Relaxed structures from a DFT study of these cases:
- a 2-atom Ir cluster on bare IrO2(110)
- a single Ir adatom on bare IrO2(110)
- a 3-atom Ir cluster on bare IrO2(110)
- a 4-atom Ir cluster on bare IrO2(110)
- a 5-atom Ir cluster on bare IrO2(110)
- a 6-atom Ir cluster on bare IrO2(110)

They can include metastable forms and reference structures, such as a clean host or a free molecule. Learned potentials proposed many of the starting structures, and made any amorphous part.

A slab (Ir40O72, net moment 0.4 μB), relaxed in r2SCAN+rVV10 with the first 36 atoms held:
112
Lattice="11.395 0 0 -4.3741 10.5221 0 0 0 27.2" pbc="T T F"
O 0 0 2
O 8.767 1.754 2
O 6.139 3.507 2
O 3.51 5.261 2
O 0.882 7.015 2
O -1.746 8.768 2
O 2.398 0.748 3.21
Ir 4.383 0.877 3.21
Ir 10.081 0.877 3.21
O 6.369 1.006 3.21
O -0.23 2.501 3.21
Ir 1.755 2.63 3.21
Ir 7.453 2.63 3.21
O 3.741 2.76 3.21
O 8.536 4.255 3.21
Ir -0.873 4.384 3.21
Ir 4.824 4.384 3.21
O 1.112 4.514 3.21
O 5.908 6.008 3.21
Ir 2.196 6.138 3.21
Ir 7.894 6.138 3.21
O -1.516 6.267 3.21
O 3.28 7.762 3.21
Ir -0.432 7.892 3.21
Ir 5.266 7.892 3.21
O 7.251 8.021 3.21
O 0.652 9.516 3.21
Ir -3.06 9.645 3.21
Ir 2.638 9.645 3.21
O 4.623 9.775 3.21
O 0 0 4.419
O 8.767 1.754 4.419
O 6.139 3.507 4.419
O 3.51 5.261 4.419
O 0.882 7.015 4.419
O -1.746 8.768 4.419
O 4.237 0.672 5.13
O 1.634 2.424 5.13
O -0.973 4.203 5.124
O 7.778 5.956 5.123
O 5.136 7.706 5.117
O 2.511 9.495 5.124
O 6.739 1.569 6.278
O 4.114 3.316 6.289
Ir 0.414 3.442 6.346
O 1.491 5.071 6.286
Ir 9.178 5.202 6.331
O -1.141 6.828 6.286
Ir 6.538 6.961 6.333
O 7.626 8.578 6.289
Ir 3.909 8.717 6.323
O 4.999 10.334 6.273
Ir 1.276 10.47 6.349
Ir 3.032 1.693 6.359
Ir 8.726 1.692 6.36
O -0.68 1.824 6.437
Ir 6.098 3.446 6.364
O 8.089 3.575 6.423
Ir 3.471 5.199 6.364
O 5.455 5.328 6.391
Ir 0.843 6.955 6.362
O 2.826 7.089 6.419
Ir -1.784 8.708 6.379
O 0.2 8.841 6.448
Ir 6.986 10.461 6.363
O 1.948 0.068 6.451
O 7.91 6.122 7.543
O 5.254 7.941 7.526
O 4.43 0.946 7.592
O 1.813 2.708 7.586
O -0.798 4.473 7.553
O 2.702 9.75 7.555
O 8.668 1.583 8.311
O 6.041 3.319 8.317
O 3.385 5.098 8.32
O 0.787 6.874 8.314
O -1.83 8.633 8.347
O 6.942 10.408 8.315
O 5.832 5.867 9.113
Ir 4.295 0.748 9.515
O -0.306 2.352 9.505
Ir 1.682 2.481 9.503
Ir 7.41 2.483 9.545
O 8.479 4.108 9.456
Ir -0.942 4.231 9.453
Ir 4.75 4.254 9.503
Ir 7.789 6.002 9.48
O 3.159 7.646 9.49
Ir 5.171 7.728 9.497
O 7.121 7.895 9.455
Ir -3.184 9.521 9.545
Ir 2.543 9.521 9.461
O 2.316 0.603 9.603
Ir 9.991 0.73 9.555
Ir 2.088 6.027 9.558
O -1.578 6.105 9.649
Ir -0.495 7.74 9.561
O 0.567 9.392 9.563
O 6.288 0.879 9.66
O 3.656 2.627 9.741
O 1.038 4.368 9.667
O 4.53 9.627 9.651
O 8.727 1.671 10.721
O 0.82 6.909 10.74
O 6.931 10.396 10.724
O 6.199 3.565 10.802
O 3.582 5.341 10.797
O -1.968 8.453 10.828
Ir 4.898 6.59 11.657
Ir 6.857 5.159 11.776
Ir -2.898 7.006 11.774
Ir 6.63 7.277 13.164

A slab (Ir40O72, net moment 2.1 μB), relaxed in RPBE with the first 36 atoms held:
112
Lattice="11.395 0 0 -4.3741 10.5221 0 0 0 27.2" pbc="T T F"
O 0 0 2
O 8.767 1.754 2
O 6.139 3.507 2
O 3.51 5.261 2
O 0.882 7.015 2
O -1.746 8.768 2
O 2.398 0.748 3.21
Ir 4.383 0.877 3.21
Ir 10.081 0.877 3.21
O 6.369 1.006 3.21
O -0.23 2.501 3.21
Ir 1.755 2.63 3.21
Ir 7.453 2.63 3.21
O 3.741 2.76 3.21
O 8.536 4.255 3.21
Ir -0.873 4.384 3.21
Ir 4.824 4.384 3.21
O 1.112 4.514 3.21
O 5.908 6.008 3.21
Ir 2.196 6.138 3.21
Ir 7.894 6.138 3.21
O -1.516 6.267 3.21
O 3.28 7.762 3.21
Ir -0.432 7.892 3.21
Ir 5.266 7.892 3.21
O 7.251 8.021 3.21
O 0.652 9.516 3.21
Ir -3.06 9.645 3.21
Ir 2.638 9.645 3.21
O 4.623 9.775 3.21
O 0 0 4.419
O 8.767 1.754 4.419
O 6.139 3.507 4.419
O 3.51 5.261 4.419
O 0.882 7.015 4.419
O -1.746 8.768 4.419
O 4.478 1.063 5.179
O 1.874 2.831 5.191
O -0.725 4.573 5.19
O 8.031 6.288 5.172
O 5.396 8.087 5.166
O 2.749 9.833 5.179
O 5.529 5.437 6.339
Ir 0.031 0.052 6.433
Ir 5.715 0.058 6.416
O 2.014 0.185 6.365
Ir 3.086 1.812 6.443
Ir 8.802 1.802 6.442
O -0.607 1.938 6.367
Ir 6.171 3.556 6.428
O 8.165 3.683 6.362
Ir -2.137 5.297 6.436
Ir 3.541 5.308 6.442
Ir 0.917 7.06 6.44
Ir 6.622 7.052 6.392
O 2.901 7.194 6.35
Ir -1.711 8.818 6.431
Ir 3.981 8.815 6.412
O 0.273 8.948 6.355
O 6.808 1.676 6.501
O 4.182 3.425 6.519
Ir 0.475 3.556 6.459
O 1.558 5.179 6.529
O -1.069 6.929 6.519
O 7.7 8.683 6.489
O 5.068 10.443 6.467
O 5.275 7.829 7.608
O 4.31 0.802 7.683
O 1.715 2.579 7.739
O -0.906 4.321 7.736
O 7.84 6.03 7.662
O 2.603 9.672 7.663
O 6.206 3.621 8.446
O -1.659 8.882 8.443
O 0.112 0.154 8.457
O 8.864 1.909 8.467
O 3.564 5.32 8.467
O 0.932 7.086 8.46
O 4.712 9.868 9.227
O 3.373 7.861 9.429
Ir 4.443 1.004 9.639
Ir 8.004 6.231 9.617
Ir 5.359 8.009 9.584
O 7.367 8.106 9.631
Ir 2.738 9.742 9.637
Ir 10.151 0.953 9.713
O 6.416 1.13 9.699
Ir 1.818 2.748 9.733
Ir 7.494 2.753 9.739
Ir -0.781 4.475 9.731
Ir 4.935 4.497 9.748
Ir 2.274 6.257 9.709
Ir -0.367 8.023 9.741
Ir -2.97 9.729 9.734
O 3.807 2.879 9.805
O 6.022 6.118 9.779
O -1.421 6.362 9.792
O 0.71 9.654 9.813
O 2.461 0.86 9.879
O 8.621 4.358 9.867
O 1.189 4.628 9.908
O -0.156 2.591 9.989
O -1.701 8.839 10.944
O 6.207 3.603 10.954
O 1.067 7.313 11.032
O 6.948 10.368 11.014
O 8.69 1.735 11.054
O 3.693 5.484 11.084
Ir 3.892 10.48 11.893
Ir 5.643 8.866 11.969
Ir 2.314 8.67 12.072
Ir 4.07 7.084 12.225

A slab (Ir40O72), relaxed in PBEsol with the first 36 atoms held:
112
Lattice="11.395 0 0 -4.3741 10.5221 0 0 0 27.2" pbc="T T F"
O 0 0 2
O 8.767 1.754 2
O 6.139 3.507 2
O 3.51 5.261 2
O 0.882 7.015 2
O -1.746 8.768 2
O 2.398 0.748 3.21
Ir 4.383 0.877 3.21
Ir 10.081 0.877 3.21
O 6.369 1.006 3.21
O -0.23 2.501 3.21
Ir 1.755 2.63 3.21
Ir 7.453 2.63 3.21
O 3.741 2.76 3.21
O 8.536 4.255 3.21
Ir -0.873 4.384 3.21
Ir 4.824 4.384 3.21
O 1.112 4.514 3.21
O 5.908 6.008 3.21
Ir 2.196 6.138 3.21
Ir 7.894 6.138 3.21
O -1.516 6.267 3.21
O 3.28 7.762 3.21
Ir -0.432 7.892 3.21
Ir 5.266 7.892 3.21
O 7.251 8.021 3.21
O 0.652 9.516 3.21
Ir -3.06 9.645 3.21
Ir 2.638 9.645 3.21
O 4.623 9.775 3.21
O 0 0 4.419
O 8.767 1.754 4.419
O 6.139 3.507 4.419
O 3.51 5.261 4.419
O 0.882 7.015 4.419
O -1.746 8.768 4.419
O 4.479 1.069 5.133
O 1.881 2.845 5.145
O -0.722 4.584 5.145
O 8.033 6.297 5.133
O 5.402 8.087 5.13
O 2.76 9.838 5.131
Ir 5.715 0.061 6.323
O 2.012 0.18 6.301
O -0.609 1.934 6.3
O 8.162 3.68 6.296
O 5.525 5.438 6.29
Ir 6.628 7.053 6.321
O 2.902 7.195 6.287
Ir 3.987 8.82 6.334
O 0.273 8.944 6.298
Ir 0.031 0.051 6.368
O 6.81 1.682 6.415
Ir 3.085 1.812 6.352
Ir 8.802 1.803 6.369
O 4.182 3.429 6.44
Ir 0.474 3.557 6.369
Ir 6.171 3.558 6.358
O 1.559 5.183 6.449
Ir -2.139 5.299 6.352
Ir 3.539 5.31 6.375
O -1.067 6.932 6.445
Ir 0.917 7.061 6.375
O 7.705 8.686 6.418
Ir -1.711 8.817 6.367
O 5.073 10.45 6.384
O 4.301 0.787 7.545
O 7.837 6.019 7.543
O 5.316 7.878 7.518
O 2.621 9.711 7.524
O 1.705 2.565 7.598
O -0.917 4.309 7.598
O 0.094 0.13 8.338
O 8.853 1.896 8.338
O 6.2 3.604 8.315
O 3.549 5.309 8.344
O 0.918 7.075 8.345
O -1.679 8.862 8.331
O 3.338 7.866 9.115
O 4.698 9.856 9.076
Ir 5.309 7.982 9.444
Ir 2.729 9.748 9.447
Ir 4.434 0.999 9.462
Ir 10.141 0.953 9.539
O 6.404 1.131 9.535
Ir 1.807 2.742 9.545
Ir -0.789 4.477 9.546
Ir 7.988 6.228 9.461
Ir 2.268 6.255 9.546
O 7.343 8.087 9.541
Ir 7.492 2.751 9.557
O 3.791 2.862 9.618
Ir 4.922 4.472 9.562
O 6.01 6.092 9.586
O -1.434 6.358 9.632
Ir -0.37 8.021 9.575
Ir -2.982 9.72 9.569
O 0.703 9.655 9.608
O 2.455 0.854 9.664
O 8.617 4.356 9.654
O 1.177 4.613 9.748
O -0.164 2.595 9.768
O 6.199 3.594 10.73
O -1.69 8.854 10.74
O 8.677 1.741 10.819
O 3.734 5.479 10.826
O 1.102 7.359 10.81
O 6.936 10.371 10.799
Ir 8.271 0.008 11.684
Ir 4.149 7.192 11.731
Ir 2.361 8.719 11.764
Ir 5.681 9 11.755

A slab (Ir40O72), relaxed in RPBE with the first 36 atoms held:
112
Lattice="11.395 0 0 -4.3741 10.5221 0 0 0 27.2" pbc="T T F"
O 0 0 2
O 8.767 1.754 2
O 6.139 3.507 2
O 3.51 5.261 2
O 0.882 7.015 2
O -1.746 8.768 2
O 2.398 0.748 3.21
Ir 4.383 0.877 3.21
Ir 10.081 0.877 3.21
O 6.369 1.006 3.21
O -0.23 2.501 3.21
Ir 1.755 2.63 3.21
Ir 7.453 2.63 3.21
O 3.741 2.76 3.21
O 8.536 4.255 3.21
Ir -0.873 4.384 3.21
Ir 4.824 4.384 3.21
O 1.112 4.514 3.21
O 5.908 6.008 3.21
Ir 2.196 6.138 3.21
Ir 7.894 6.138 3.21
O -1.516 6.267 3.21
O 3.28 7.762 3.21
Ir -0.432 7.892 3.21
Ir 5.266 7.892 3.21
O 7.251 8.021 3.21
O 0.652 9.516 3.21
Ir -3.06 9.645 3.21
Ir 2.638 9.645 3.21
O 4.623 9.775 3.21
O 0 0 4.419
O 8.767 1.754 4.419
O 6.139 3.507 4.419
O 3.51 5.261 4.419
O 0.882 7.015 4.419
O -1.746 8.768 4.419
O 4.24 0.674 5.186
O 1.634 2.424 5.184
O -0.989 4.188 5.178
O 7.756 5.929 5.186
O 5.128 7.686 5.177
O 2.503 9.476 5.177
O 6.741 1.573 6.344
O 5.002 10.339 6.341
Ir 3.038 1.7 6.445
Ir 8.73 1.701 6.427
O 4.117 3.322 6.356
Ir 0.42 3.449 6.43
Ir 6.103 3.455 6.431
O 1.494 5.075 6.351
Ir 3.476 5.208 6.432
Ir 9.182 5.211 6.421
O -1.138 6.833 6.352
Ir 0.848 6.964 6.429
Ir 6.545 6.97 6.43
O 7.629 8.583 6.359
Ir -1.778 8.715 6.448
Ir 3.916 8.725 6.414
Ir 1.28 10.477 6.435
Ir 6.991 10.469 6.43
O 1.955 0.076 6.527
O -0.674 1.833 6.513
O 8.094 3.585 6.504
O 5.461 5.338 6.48
O 2.833 7.098 6.498
O 0.206 8.85 6.527
O 4.426 0.943 7.719
O 1.814 2.704 7.711
O -0.79 4.473 7.672
O 7.931 6.145 7.683
O 5.261 7.957 7.665
O 2.697 9.748 7.679
O 8.68 1.609 8.436
O 6.051 3.337 8.438
O 3.397 5.117 8.444
O 0.799 6.898 8.441
O 6.962 10.436 8.438
O -1.811 8.661 8.47
O 5.854 5.893 9.297
O 8.502 4.139 9.644
Ir -0.918 4.261 9.619
Ir 2.56 9.553 9.641
Ir 4.315 0.778 9.705
Ir 10.011 0.761 9.731
O -0.284 2.385 9.709
Ir 1.705 2.511 9.688
Ir 7.427 2.515 9.72
Ir 4.77 4.282 9.674
Ir 7.816 6.031 9.677
Ir 2.106 6.056 9.736
O 3.177 7.676 9.683
Ir -0.479 7.765 9.74
Ir 5.187 7.754 9.697
O 7.14 7.926 9.657
Ir -3.164 9.553 9.715
O 2.336 0.632 9.809
O -1.551 6.127 9.83
O 0.583 9.42 9.781
O 6.304 0.908 9.88
O 1.058 4.394 9.878
O 4.543 9.655 9.863
O 3.678 2.658 9.95
O 8.744 1.702 10.928
O 6.954 10.437 10.927
O 6.218 3.603 11.012
O 3.604 5.373 11.009
O 0.841 6.936 10.953
O -1.959 8.495 11.05
Ir 4.917 6.632 11.911
Ir 6.886 5.198 12.034
Ir -2.912 7.097 12.08
Ir 6.635 7.263 13.533

A slab (Ir40O72), relaxed in PBEsol with the first 36 atoms held:
112
Lattice="11.395 0 0 -4.3741 10.5221 0 0 0 27.2" pbc="T T F"
O 0 0 2
O 8.767 1.754 2
O 6.139 3.507 2
O 3.51 5.261 2
O 0.882 7.015 2
O -1.746 8.768 2
O 2.398 0.748 3.21
Ir 4.383 0.877 3.21
Ir 10.081 0.877 3.21
O 6.369 1.006 3.21
O -0.23 2.501 3.21
Ir 1.755 2.63 3.21
Ir 7.453 2.63 3.21
O 3.741 2.76 3.21
O 8.536 4.255 3.21
Ir -0.873 4.384 3.21
Ir 4.824 4.384 3.21
O 1.112 4.514 3.21
O 5.908 6.008 3.21
Ir 2.196 6.138 3.21
Ir 7.894 6.138 3.21
O -1.516 6.267 3.21
O 3.28 7.762 3.21
Ir -0.432 7.892 3.21
Ir 5.266 7.892 3.21
O 7.251 8.021 3.21
O 0.652 9.516 3.21
Ir -3.06 9.645 3.21
Ir 2.638 9.645 3.21
O 4.623 9.775 3.21
O 0 0 4.419
O 8.767 1.754 4.419
O 6.139 3.507 4.419
O 3.51 5.261 4.419
O 0.882 7.015 4.419
O -1.746 8.768 4.419
O 4.228 0.656 5.141
O 1.621 2.407 5.141
O -0.997 4.171 5.136
O 7.75 5.918 5.138
O 5.115 7.672 5.13
O 2.493 9.463 5.134
O 6.737 1.565 6.275
O 4.111 3.313 6.285
Ir 0.411 3.438 6.349
O 1.488 5.067 6.285
Ir 9.177 5.195 6.335
O -1.144 6.824 6.285
Ir 6.535 6.956 6.338
O 7.623 8.573 6.289
Ir 3.905 8.714 6.327
O 4.998 10.33 6.271
Ir 3.03 1.689 6.359
Ir 8.723 1.688 6.362
O -0.683 1.817 6.446
Ir 6.096 3.442 6.364
O 8.085 3.568 6.433
Ir 3.468 5.196 6.366
O 5.45 5.321 6.398
Ir 0.84 6.951 6.366
O 2.822 7.083 6.429
Ir -1.786 8.703 6.381
Ir 1.273 10.465 6.35
Ir 6.984 10.457 6.365
O 1.946 0.061 6.457
O 0.196 8.835 6.458
O 7.914 6.122 7.545
O 5.251 7.942 7.532
O 2.697 9.748 7.549
O 4.426 0.942 7.584
O 1.812 2.703 7.58
O -0.792 4.475 7.552
O 8.669 1.584 8.315
O 6.039 3.315 8.319
O 3.384 5.099 8.325
O 0.787 6.875 8.324
O 6.949 10.414 8.32
O -1.825 8.637 8.35
O 5.835 5.864 9.102
Ir 4.295 0.747 9.522
O -0.299 2.357 9.545
Ir 1.683 2.48 9.511
Ir 7.407 2.481 9.548
O 8.486 4.107 9.48
Ir -0.939 4.23 9.464
Ir 4.751 4.251 9.504
Ir 7.79 6 9.482
O 3.157 7.652 9.525
Ir 5.171 7.727 9.507
O 7.119 7.892 9.453
Ir -3.18 9.52 9.547
Ir 2.541 9.52 9.469
O 2.32 0.607 9.637
Ir 9.993 0.73 9.557
Ir 2.088 6.026 9.567
Ir -0.496 7.741 9.57
O 0.569 9.396 9.603
O 6.283 0.874 9.674
O 3.656 2.623 9.745
O 1.037 4.362 9.686
O -1.579 6.097 9.678
O 4.526 9.62 9.664
O 8.722 1.66 10.717
O 0.817 6.903 10.744
O 6.929 10.393 10.72
O 6.204 3.569 10.788
O 3.595 5.355 10.786
O -1.983 8.438 10.814
Ir 4.926 6.573 11.651
Ir 6.867 5.146 11.777
Ir 8.48 6.998 11.77
Ir 6.643 7.234 13.194

A slab (Ir41O72, net moment 3.6 μB), relaxed in r2SCAN+rVV10 with the first 36 atoms held:
113
Lattice="11.395 0 0 -4.3741 10.5221 0 0 0 27.2" pbc="T T F"
O 0 0 2
O 8.767 1.754 2
O 6.139 3.507 2
O 3.51 5.261 2
O 0.882 7.015 2
O -1.746 8.768 2
O 2.398 0.748 3.21
Ir 4.383 0.877 3.21
Ir 10.081 0.877 3.21
O 6.369 1.006 3.21
O -0.23 2.501 3.21
Ir 1.755 2.63 3.21
Ir 7.453 2.63 3.21
O 3.741 2.76 3.21
O 8.536 4.255 3.21
Ir -0.873 4.384 3.21
Ir 4.824 4.384 3.21
O 1.112 4.514 3.21
O 5.908 6.008 3.21
Ir 2.196 6.138 3.21
Ir 7.894 6.138 3.21
O -1.516 6.267 3.21
O 3.28 7.762 3.21
Ir -0.432 7.892 3.21
Ir 5.266 7.892 3.21
O 7.251 8.021 3.21
O 0.652 9.516 3.21
Ir -3.06 9.645 3.21
Ir 2.638 9.645 3.21
O 4.623 9.775 3.21
O 0 0 4.419
O 8.767 1.754 4.419
O 6.139 3.507 4.419
O 3.51 5.261 4.419
O 0.882 7.015 4.419
O -1.746 8.768 4.419
O 4.315 0.711 5.123
O 1.664 2.489 5.113
O -0.988 4.259 5.123
O 7.774 6.009 5.128
O 5.132 7.703 5.134
O 2.551 9.477 5.135
O 6.753 1.568 6.299
Ir 3.062 1.693 6.313
O 4.128 3.326 6.29
Ir 0.398 3.466 6.316
O 1.485 5.087 6.289
Ir 9.154 5.22 6.339
O -1.144 6.836 6.302
O 7.626 8.586 6.3
O 5.001 10.336 6.29
Ir 6.984 10.466 6.346
O 1.957 0.072 6.372
Ir 8.731 1.697 6.369
O -0.681 1.828 6.366
Ir 6.108 3.452 6.364
O 8.085 3.586 6.417
Ir 3.475 5.211 6.371
O 5.46 5.337 6.438
Ir 0.843 6.966 6.374
Ir 6.532 6.969 6.36
Ir -1.777 8.713 6.368
Ir 3.919 8.711 6.368
O 0.211 8.847 6.429
Ir 1.305 10.466 6.354
O 2.83 7.092 6.45
O 1.789 2.645 7.46
O -0.933 4.386 7.547
O 4.448 0.908 7.559
O 7.931 6.223 7.58
O 5.295 7.941 7.607
O 2.694 9.717 7.604
O 8.64 1.592 8.335
O 6.075 3.377 8.327
O 3.47 5.175 8.329
O 0.791 6.912 8.344
O -1.819 8.607 8.331
O 6.867 10.31 8.281
O 2.296 0.619 9.097
O -0.29 2.368 9.051
O 1.048 4.394 9.218
Ir 1.679 2.507 9.362
Ir 10.019 0.764 9.511
O 3.671 2.62 9.549
O 8.45 4.137 9.542
Ir -0.92 4.231 9.494
Ir 2.112 6.008 9.53
Ir 7.806 6.008 9.496
Ir 5.175 7.771 9.538
Ir -3.154 9.528 9.491
Ir 2.559 9.53 9.535
Ir 4.253 0.729 9.576
Ir 7.357 2.525 9.586
Ir 4.773 4.231 9.556
O 5.822 5.885 9.583
Ir -0.508 7.77 9.598
O 0.593 9.373 9.603
O 6.258 0.882 9.74
O -1.623 6.145 9.711
O 3.196 7.647 9.672
O 7.165 7.89 9.724
O 4.544 9.657 9.755
O 0.075 0.064 10.733
O 8.836 1.795 10.821
O 6.071 3.412 10.752
O 3.368 4.971 10.83
O 0.696 6.695 10.849
O -1.782 8.923 10.858
Ir 3.11 0.087 11.685
Ir 1.148 1.641 11.669
Ir -1.05 2.814 11.71
Ir 2.124 3.827 11.846
Ir 0.065 4.939 11.807

A slab (Ir41O72, net moment 1.3 μB), relaxed in r2SCAN+rVV10 with the first 36 atoms held:
113
Lattice="11.395 0 0 -4.3741 10.5221 0 0 0 27.2" pbc="T T F"
O 0 0 2
O 8.767 1.754 2
O 6.139 3.507 2
O 3.51 5.261 2
O 0.882 7.015 2
O -1.746 8.768 2
O 2.398 0.748 3.21
Ir 4.383 0.877 3.21
Ir 10.081 0.877 3.21
O 6.369 1.006 3.21
O -0.23 2.501 3.21
Ir 1.755 2.63 3.21
Ir 7.453 2.63 3.21
O 3.741 2.76 3.21
O 8.536 4.255 3.21
Ir -0.873 4.384 3.21
Ir 4.824 4.384 3.21
O 1.112 4.514 3.21
O 5.908 6.008 3.21
Ir 2.196 6.138 3.21
Ir 7.894 6.138 3.21
O -1.516 6.267 3.21
O 3.28 7.762 3.21
Ir -0.432 7.892 3.21
Ir 5.266 7.892 3.21
O 7.251 8.021 3.21
O 0.652 9.516 3.21
Ir -3.06 9.645 3.21
Ir 2.638 9.645 3.21
O 4.623 9.775 3.21
O 0 0 4.419
O 8.767 1.754 4.419
O 6.139 3.507 4.419
O 3.51 5.261 4.419
O 0.882 7.015 4.419
O -1.746 8.768 4.419
O 4.267 0.747 5.123
O 1.617 2.449 5.131
O -0.988 4.186 5.131
O 7.818 5.981 5.123
O 5.161 7.725 5.123
O 2.525 9.485 5.123
O 6.75 1.573 6.297
Ir 3.024 1.715 6.348
O 4.117 3.332 6.294
O 1.491 5.081 6.3
Ir 9.189 5.204 6.348
O -1.132 6.834 6.294
Ir 6.556 6.959 6.328
O 7.628 8.591 6.297
Ir 3.917 8.716 6.342
O 5 10.34 6.302
Ir 1.281 10.479 6.328
O 1.952 0.083 6.429
Ir 8.736 1.705 6.371
O -0.676 1.833 6.443
Ir 0.408 3.458 6.365
Ir 6.107 3.456 6.359
O 8.094 3.588 6.429
Ir 3.477 5.21 6.364
O 5.469 5.336 6.407
Ir 0.848 6.964 6.364
O 2.832 7.09 6.392
Ir -1.781 8.719 6.359
O 0.199 8.852 6.407
Ir 6.988 10.474 6.371
O 4.434 0.979 7.549
O 7.968 6.223 7.549
O 5.276 7.839 7.541
O 2.586 9.634 7.541
O 1.801 2.703 7.597
O -0.824 4.454 7.597
O 8.706 1.69 8.329
O 6.071 3.402 8.314
O 3.432 5.111 8.321
O 0.774 6.885 8.321
O -1.817 8.666 8.314
O 6.986 10.441 8.329
O 3.213 7.662 9.204
O 4.544 9.657 9.235
Ir 9.995 0.747 9.513
Ir 4.277 0.778 9.453
Ir 1.663 2.528 9.527
Ir -0.932 4.259 9.527
O 5.874 5.878 9.52
Ir 2.136 6.047 9.504
Ir 7.843 6.001 9.453
Ir 5.193 7.782 9.491
O 0.544 9.434 9.52
Ir 2.564 9.536 9.491
O 2.303 0.642 9.595
O 6.252 0.908 9.578
Ir 7.341 2.515 9.562
O 3.657 2.662 9.638
O 8.476 4.127 9.595
Ir 4.785 4.27 9.558
O -1.574 6.152 9.638
Ir -0.522 7.811 9.558
O 7.205 7.876 9.578
Ir -3.124 9.498 9.562
O -0.31 2.382 9.69
O 1.047 4.415 9.714
O 6.073 3.412 10.738
O -1.809 8.672 10.738
O 8.545 1.411 10.813
O 3.585 5.381 10.803
O 0.965 7.13 10.803
O 6.79 10.186 10.813
Ir 4.218 6.965 11.822
Ir 2.185 8.322 11.822
Ir 5.568 8.991 11.833
Ir 3.536 10.347 11.833
Ir 3.874 8.651 13.646

A slab (Ir41O72, net moment 2.9 μB), relaxed in RPBE with the first 36 atoms held:
113
Lattice="11.395 0 0 -4.3741 10.5221 0 0 0 27.2" pbc="T T F"
O 0 0 2
O 8.767 1.754 2
O 6.139 3.507 2
O 3.51 5.261 2
O 0.882 7.015 2
O -1.746 8.768 2
O 2.398 0.748 3.21
Ir 4.383 0.877 3.21
Ir 10.081 0.877 3.21
O 6.369 1.006 3.21
O -0.23 2.501 3.21
Ir 1.755 2.63 3.21
Ir 7.453 2.63 3.21
O 3.741 2.76 3.21
O 8.536 4.255 3.21
Ir -0.873 4.384 3.21
Ir 4.824 4.384 3.21
O 1.112 4.514 3.21
O 5.908 6.008 3.21
Ir 2.196 6.138 3.21
Ir 7.894 6.138 3.21
O -1.516 6.267 3.21
O 3.28 7.762 3.21
Ir -0.432 7.892 3.21
Ir 5.266 7.892 3.21
O 7.251 8.021 3.21
O 0.652 9.516 3.21
Ir -3.06 9.645 3.21
Ir 2.638 9.645 3.21
O 4.623 9.775 3.21
O 0 0 4.419
O 8.767 1.754 4.419
O 6.139 3.507 4.419
O 3.51 5.261 4.419
O 0.882 7.015 4.419
O -1.746 8.768 4.419
O 4.289 0.672 5.175
O 1.632 2.445 5.164
O -1.021 4.213 5.181
O 7.757 5.974 5.187
O 5.134 7.701 5.191
O 2.54 9.459 5.19
O 4.128 3.325 6.339
O 1.485 5.086 6.344
O 6.751 1.567 6.357
Ir 3.065 1.696 6.391
Ir 8.732 1.698 6.439
Ir 0.399 3.471 6.397
Ir 6.108 3.456 6.434
Ir 3.475 5.212 6.439
Ir 9.157 5.222 6.432
O -1.145 6.834 6.359
Ir 0.843 6.967 6.44
O 7.626 8.582 6.362
Ir -1.776 8.714 6.437
O 4.999 10.334 6.353
Ir 1.307 10.467 6.437
Ir 6.985 10.466 6.412
O 1.96 0.075 6.459
O -0.679 1.831 6.46
O 8.088 3.588 6.514
O 5.461 5.341 6.526
Ir 6.534 6.97 6.451
O 2.832 7.094 6.534
Ir 3.921 8.711 6.455
O 0.213 8.849 6.513
O 1.812 2.683 7.565
O 4.453 0.906 7.673
O -0.895 4.435 7.678
O 7.928 6.225 7.712
O 5.29 7.934 7.737
O 2.694 9.708 7.728
O 6.87 10.305 8.398
O 8.637 1.591 8.461
O 6.069 3.383 8.465
O 3.472 5.183 8.458
O 0.795 6.912 8.474
O -1.822 8.599 8.461
O -0.296 2.377 9.217
O 2.309 0.614 9.25
Ir 1.675 2.487 9.508
O 1.069 4.383 9.527
Ir 10.026 0.773 9.681
O 3.662 2.628 9.729
Ir 4.771 4.241 9.744
O 8.46 4.159 9.722
Ir -0.914 4.253 9.684
Ir 2.119 6.019 9.712
Ir 7.813 6.03 9.683
Ir 5.181 7.783 9.73
Ir -3.148 9.546 9.671
Ir 2.568 9.547 9.718
Ir 4.263 0.742 9.759
Ir 7.369 2.541 9.768
O 5.828 5.896 9.798
Ir -0.5 7.784 9.775
O 0.602 9.388 9.787
O -1.616 6.163 9.936
O 3.196 7.657 9.854
O 6.273 0.896 9.958
O 7.168 7.91 9.954
O 4.554 9.67 9.973
O 0.088 0.1 10.924
O 8.883 1.825 11.026
O 6.08 3.424 10.97
O 3.378 5.031 11.075
O 0.717 6.738 11.07
O -1.787 8.969 11.089
Ir 3.131 0.146 11.931
Ir 1.246 1.804 11.898
Ir -0.991 2.911 11.935
Ir 0.145 5.017 12.171
Ir 2.258 3.949 12.307
